Relaxed structures: P63/mmc Re(10-11) on C2/c Pd5B2(100)

4 cells of Re(10-11) on 2 of Pd5B2(100), with [1-210] along [001]; the film is strained by −0.5% and −1.6% in the plane and +1.1% along its normal. The learned potential PET-MAD placed the film on the substrate, for up to three pairs of terminations. DFT then relaxed up to 6 Å on each side of the interface, with the rest of the substrate held and the rest of the film rigid, and the same atoms of each slab alone.

The interface (B16Pd40Re48), relaxed in r2SCAN+rVV10:
104
Lattice="0 5.4769 0 -9.9254 0 0 0 0 38.4" pbc="T T F"
Pd -6.902 1.745 7.301
Pd -1.939 1.745 7.301
Pd -7.99 4.484 7.3
Pd -3.028 4.484 7.3
B -8.723 0.889 7.762
B -3.76 0.889 7.762
B -6.17 3.627 7.76
B -1.208 3.627 7.76
Pd -9.514 2.589 8.585
Pd -4.551 2.589 8.585
Pd -5.378 5.327 8.587
Pd -0.416 5.327 8.587
Pd -7.854 0.629 9.746
Pd -2.891 0.629 9.746
Pd -7.039 3.368 9.745
Pd -2.077 3.368 9.745
B -8.454 2.201 11.031
B -3.491 2.201 11.031
B -6.439 4.939 11.028
B -1.476 4.939 11.028
Pd -5.433 1.368 11.139
Pd -0.471 1.368 11.139
Pd -9.458 4.106 11.14
Pd -4.495 4.106 11.14
Pd -7.791 0.573 12.411
Pd -2.829 0.573 12.411
Pd -7.097 3.311 12.411
Pd -2.134 3.311 12.411
Pd -9.54 2.567 13.443
Pd -0.389 5.308 13.446
Pd -4.554 2.529 13.472
Pd -5.355 5.261 13.473
B -6.408 1.586 13.848
B -1.455 1.646 13.877
B -3.492 4.333 13.886
B -8.479 4.376 13.862
Pd -7.333 2.956 15.124
Pd -7.577 0.229 15.196
Pd -2.549 0.218 15.166
Pd -2.334 2.961 15.249
Pd -5.081 1.421 15.918
Pd -0.092 1.482 15.891
Pd -9.82 4.209 15.888
Pd -4.774 4.172 15.915
B -6.144 2.934 16.833
B -3.709 0.178 16.891
B -8.809 0.183 17.061
B -1.086 2.892 17.135
Pd -7.281 4.368 17.799
Pd -7.369 1.611 17.864
Pd -2.545 1.533 17.971
Pd -2.514 4.267 17.986
Pd -4.91 0.127 18.604
Pd -9.875 1.472 18.579
Pd -4.957 2.866 18.578
Pd -9.812 4.211 18.573
Re -1.443 0.09 20.286
Re -1.568 2.881 20.341
Re -6.425 1.46 20.37
Re -6.445 4.238 20.368
Re -8.735 2.843 20.63
Re -8.743 0.114 20.723
Re -3.786 1.468 20.673
Re -3.786 4.243 20.676
Re -5.289 0.108 22.445
Re -0.316 1.487 22.408
Re -5.278 2.849 22.423
Re -0.315 4.214 22.413
Re -2.615 0.112 22.737
Re -7.589 1.487 22.775
Re -2.624 2.852 22.768
Re -7.59 4.213 22.775
Re -9.153 0.113 24.544
Re -4.185 1.478 24.549
Re -9.158 2.851 24.553
Re -4.188 4.221 24.552
Re -6.509 0.11 24.897
Re -1.545 1.481 24.887
Re -6.499 2.849 24.897
Re -1.546 4.22 24.886
Re -3.073 0.11 26.654
Re -8.036 1.479 26.654
Re -3.073 2.849 26.654
Re -8.036 4.218 26.654
Re -0.412 0.112 27.012
Re -5.374 1.481 27.012
Re -0.412 2.85 27.012
Re -5.374 4.219 27.012
Re -6.953 0.111 28.837
Re -1.99 1.48 28.837
Re -6.953 2.85 28.837
Re -1.99 4.219 28.837
Re -4.277 0.113 29.129
Re -9.24 1.482 29.129
Re -4.277 2.851 29.129
Re -9.24 4.221 29.129
Re -0.853 0.113 30.873
Re -5.816 1.482 30.873
Re -0.853 2.852 30.873
Re -5.816 4.221 30.873
Re -8.139 0.106 31.154
Re -3.176 1.475 31.154
Re -8.139 2.844 31.154
Re -3.176 4.214 31.154

The strained slab of P63/mmc Re(10-11) alone (Re48), relaxed in r2SCAN+rVV10:
48
Lattice="0 5.4769 0 -9.9254 0 0 0 0 24" pbc="T T F"
Re -1.279 0.003 6.59
Re -6.236 1.487 6.593
Re -1.62 2.793 6.632
Re -6.576 4.157 6.635
Re -8.703 0.148 6.874
Re -3.725 1.333 6.878
Re -8.738 2.743 6.892
Re -3.8 4.212 6.884
Re -5.316 0.055 8.7
Re -0.357 1.43 8.697
Re -5.29 2.804 8.682
Re -0.325 4.153 8.676
Re -2.605 0.04 8.933
Re -7.569 1.44 8.933
Re -2.609 2.795 8.952
Re -7.57 4.164 8.954
Re -9.155 0.057 10.791
Re -4.19 1.422 10.793
Re -9.138 2.782 10.797
Re -4.178 4.175 10.799
Re -6.475 0.056 11.11
Re -1.513 1.426 11.108
Re -6.471 2.8 11.105
Re -1.508 4.157 11.104
Re -3.051 0.055 12.886
Re -8.014 1.424 12.886
Re -3.051 2.793 12.886
Re -8.014 4.162 12.886
Re -0.39 0.056 13.244
Re -5.352 1.425 13.244
Re -0.39 2.794 13.244
Re -5.352 4.164 13.244
Re -6.931 0.056 15.069
Re -1.968 1.425 15.069
Re -6.931 2.794 15.069
Re -1.968 4.163 15.069
Re -4.255 0.058 15.361
Re -9.218 1.427 15.361
Re -4.255 2.796 15.361
Re -9.218 4.165 15.361
Re -0.831 0.058 17.105
Re -5.794 1.427 17.105
Re -0.831 2.796 17.105
Re -5.794 4.165 17.105
Re -8.117 0.05 17.386
Re -3.154 1.42 17.386
Re -8.117 2.789 17.386
Re -3.154 4.158 17.386

The interface (B16Pd40Re48), relaxed in r2SCAN+rVV10:
104
Lattice="0 5.4769 0 -9.9254 0 0 0 0 38.4" pbc="T T F"
Pd -9.565 2.635 7.244
Pd -4.602 2.635 7.244
Pd -5.329 5.372 7.242
Pd -0.366 5.372 7.242
Pd -7.033 1.833 8.374
Pd -2.071 1.833 8.374
Pd -7.856 4.571 8.373
Pd -2.893 4.571 8.373
B -8.987 0.979 8.516
B -4.024 0.979 8.516
B -5.902 3.718 8.517
B -0.939 3.718 8.517
Pd -9.604 2.498 9.896
Pd -4.641 2.498 9.896
Pd -5.28 5.237 9.895
Pd -0.318 5.237 9.895
Pd -7.77 0.609 10.811
Pd -2.808 0.609 10.811
Pd -7.116 3.349 10.81
Pd -2.153 3.349 10.81
B -8.455 2.194 12.037
B -3.493 2.194 12.037
B -6.435 4.932 12.043
B -1.472 4.932 12.043
Pd -5.422 1.353 12.292
Pd -0.459 1.353 12.292
Pd -9.466 4.092 12.292
Pd -4.504 4.092 12.292
Pd -7.791 0.573 13.512
Pd -2.829 0.573 13.512
Pd -7.097 3.311 13.512
Pd -2.134 3.311 13.512
Pd -4.533 2.552 14.779
B -8.476 4.39 14.809
Pd -5.432 5.284 14.777
B -1.514 1.706 14.93
Pd -9.503 2.502 14.85
Pd -0.469 5.263 14.888
B -6.459 1.688 14.982
B -3.474 4.45 14.987
Pd -7.903 0.466 16.166
Pd -2.891 0.644 16.175
Pd -7.178 3.258 16.177
Pd -2.062 3.344 16.171
Pd -4.631 4.145 17.223
Pd -5.376 1.381 17.299
Pd -0.426 1.373 17.559
Pd -9.621 3.957 17.644
B -8.7 0.23 18.09
B -4.047 0.284 18.5
Pd -3.03 2.308 18.459
Pd -2.106 4.998 18.491
Pd -7.699 1.909 18.594
Pd -6.929 4.602 18.58
B -5.492 2.874 18.838
B -1.128 2.984 18.939
Re -9.24 0.012 20.223
Re -4.364 4.33 20.187
Re -4.511 1.483 20.428
Re -9.318 2.955 20.424
Re -1.604 1.455 20.62
Re -6.683 2.932 20.783
Re -6.682 0.155 20.923
Re -1.729 4.244 20.883
Re -3.287 0.148 22.436
Re -3.234 2.857 22.387
Re -8.217 1.514 22.483
Re -8.24 4.273 22.537
Re -0.576 0.136 22.805
Re -0.595 2.845 22.82
Re -5.501 4.268 22.825
Re -5.555 1.554 22.895
Re -7.112 0.152 24.62
Re -2.159 1.501 24.608
Re -7.124 2.903 24.633
Re -2.145 4.247 24.585
Re -9.411 1.51 24.948
Re -4.462 0.155 24.954
Re -4.44 2.899 24.956
Re -9.442 4.252 24.951
Re -1.037 0.149 26.717
Re -6 1.518 26.717
Re -1.037 2.888 26.717
Re -6 4.257 26.717
Re -8.301 0.15 27.074
Re -3.338 1.52 27.074
Re -8.301 2.889 27.074
Re -3.338 4.258 27.074
Re -4.917 0.15 28.899
Re -9.879 1.519 28.899
Re -4.917 2.889 28.899
Re -9.879 4.258 28.899
Re -2.241 0.152 29.192
Re -7.204 1.521 29.192
Re -2.241 2.89 29.192
Re -7.204 4.26 29.192
Re -8.742 0.152 30.936
Re -3.78 1.521 30.936
Re -8.742 2.891 30.936
Re -3.78 4.26 30.936
Re -6.103 0.145 31.217
Re -1.14 1.514 31.217
Re -6.103 2.883 31.217
Re -1.14 4.253 31.217

The interface (B16Pd40Re48), relaxed in r2SCAN+rVV10:
104
Lattice="0 5.4769 0 -9.9254 0 0 0 0 38.4" pbc="T T F"
Pd -7.839 0.616 7.183
Pd -2.876 0.616 7.183
Pd -7.073 3.353 7.184
Pd -2.11 3.353 7.184
Pd -5.391 1.389 8.446
Pd -0.428 1.389 8.446
B -8.412 2.244 8.411
B -3.449 2.244 8.411
Pd -9.516 4.127 8.449
Pd -4.553 4.127 8.449
B -6.495 4.983 8.406
B -1.532 4.983 8.406
Pd -7.781 0.597 9.83
Pd -2.818 0.597 9.83
Pd -7.116 3.335 9.832
Pd -2.153 3.335 9.832
Pd -9.494 2.566 10.966
Pd -4.532 2.566 10.966
Pd -5.398 5.304 10.965
Pd -0.435 5.304 10.965
B -6.428 1.701 11.304
B -1.465 1.701 11.304
B -8.464 4.441 11.305
B -3.502 4.441 11.305
Pd -7.799 0.561 12.501
Pd -2.836 0.561 12.501
Pd -7.089 3.299 12.501
Pd -2.127 3.299 12.501
Pd -5.317 1.381 13.452
Pd -0.355 1.381 13.452
Pd -9.571 4.12 13.452
Pd -4.608 4.12 13.452
B -3.819 0.336 14.448
B -8.791 0.272 14.517
B -1.128 3.007 14.517
B -6.112 3.084 14.45
Pd -1.936 4.951 14.946
Pd -7.979 2.205 14.961
Pd -3.013 2.215 15.141
Pd -6.921 4.951 15.183
Pd -9.469 4.391 16.147
Pd -0.421 1.675 16.154
Pd -5.548 1.979 16.205
Pd -4.399 4.718 16.194
B -8.607 2.621 16.939
B -1.246 5.369 16.888
B -3.809 2.673 17.124
B -6.111 5.436 17.181
Pd -2.217 3.82 17.835
Pd -2.497 1.122 17.978
Pd -7.585 1.185 18.084
Pd -7.394 3.939 18.059
Pd -4.976 1.12 18.698
Pd -9.817 2.624 18.726
Pd -4.791 3.85 18.717
Pd -0.046 5.361 18.714
Re -6.446 2.559 20.405
Re -1.468 1.289 20.469
Re -1.526 3.923 20.473
Re -6.498 5.259 20.463
Re -3.779 5.315 20.748
Re -8.766 1.204 20.792
Re -3.811 2.532 20.84
Re -8.751 3.955 20.78
Re -5.301 1.184 22.532
Re -5.295 3.934 22.525
Re -0.342 5.317 22.523
Re -0.332 2.586 22.55
Re -7.597 2.566 22.849
Re -2.635 1.191 22.893
Re -2.645 3.942 22.884
Re -7.606 5.309 22.89
Re -9.175 1.203 24.666
Re -4.213 2.564 24.661
Re -9.172 3.942 24.665
Re -4.216 5.303 24.669
Re -6.526 1.202 25.002
Re -1.568 2.574 25.008
Re -6.525 3.936 24.995
Re -1.555 5.308 25.009
Re -3.091 1.197 26.766
Re -8.053 2.567 26.766
Re -3.091 3.936 26.766
Re -8.053 5.305 26.766
Re -0.429 1.199 27.124
Re -5.391 2.568 27.124
Re -0.429 3.937 27.124
Re -5.391 5.306 27.124
Re -6.97 1.198 28.949
Re -2.007 2.567 28.949
Re -6.97 3.937 28.949
Re -2.007 5.306 28.949
Re -4.294 1.2 29.242
Re -9.257 2.569 29.242
Re -4.294 3.939 29.242
Re -9.257 5.308 29.242
Re -0.87 1.2 30.985
Re -5.833 2.57 30.985
Re -0.87 3.939 30.985
Re -5.833 5.308 30.985
Re -8.156 1.193 31.266
Re -3.193 2.562 31.266
Re -8.156 3.932 31.266
Re -3.193 5.301 31.266
